Relaxed crystal structures

CsCdSb (P63/mmc), relaxed in r2SCAN:
{"group": "P6_3/mmc", "cell": {"a": 4.872, "c": 11.938}, "sites": [["Cs", "2a", 0, 0, 0], ["Cd", "2d", "1/3", "2/3", 0.75], ["Sb", "2c", "1/3", "2/3", 0.25]]}

Cs2Au3TlSb2 (P-3m1), relaxed in PBEsol:
{"group": "P-3m1", "cell": {"a": 6.336, "c": 9.065}, "sites": [["Cs", "2d", "1/3", "2/3", 0.6555], ["Tl", "1a", 0, 0, 0], ["Au", "3e", 0.5, 0, 0], ["Sb", "2d", "1/3", "2/3", 0.2141]]}

K2Au3TlSb2 (R3m), relaxed in PBEsol:
{"group": "R3m", "cell": {"a": 6.058, "c": 21.176}, "sites": [["K", "3a", 0, 0, 0.5], ["K", "3a", 0, 0, 0.9281], ["Tl", "3a", 0, 0, 0.0886], ["Au", "9b", 0.4999, 0.5001, 0.0054], ["Sb", "3a", 0, 0, 0.2424], ["Sb", "3a", 0, 0, 0.7675]]}

Cs2AuCdSb (P63/mmc), relaxed in r2SCAN:
{"group": "P6_3/mmc", "cell": {"a": 4.896, "c": 20.764}, "sites": [["Cs", "4f", "1/3", "2/3", 0.1071], ["Au", "2a", 0, 0, 0], ["Cd", "2b", 0, 0, 0.25], ["Sb", "2d", "1/3", "2/3", 0.75]]}

CsHgSb (P213), relaxed in PBEsol:
{"group": "P2_13", "cell": {"a": 7.741}, "sites": [["Cs", "4a", 0.1095, 0.1095, 0.1095], ["Hg", "4a", 0.3864, 0.3864, 0.3864], ["Sb", "4a", 0.8166, 0.8166, 0.8166]]}

CsHgSb (P63/mmc), relaxed in PBEsol:
{"group": "P6_3/mmc", "cell": {"a": 4.838, "c": 11.602}, "sites": [["Cs", "2a", 0, 0, 0], ["Hg", "2d", "1/3", "2/3", 0.75], ["Sb", "2c", "1/3", "2/3", 0.25]]}

NaLiCd2Sb2 (P3m1), relaxed in r2SCAN:
{"group": "P3m1", "cell": {"a": 4.761, "c": 7.694}, "sites": [["Sb", "1b", "1/3", "2/3", 0], ["Sb", "1c", "2/3", "1/3", 0.5085], ["Cd", "1c", "2/3", "1/3", 0.1189], ["Cd", "1b", "1/3", "2/3", 0.6214], ["Na", "1a", 0, 0, 0.3133], ["Li", "1a", 0, 0, 0.8268]]}
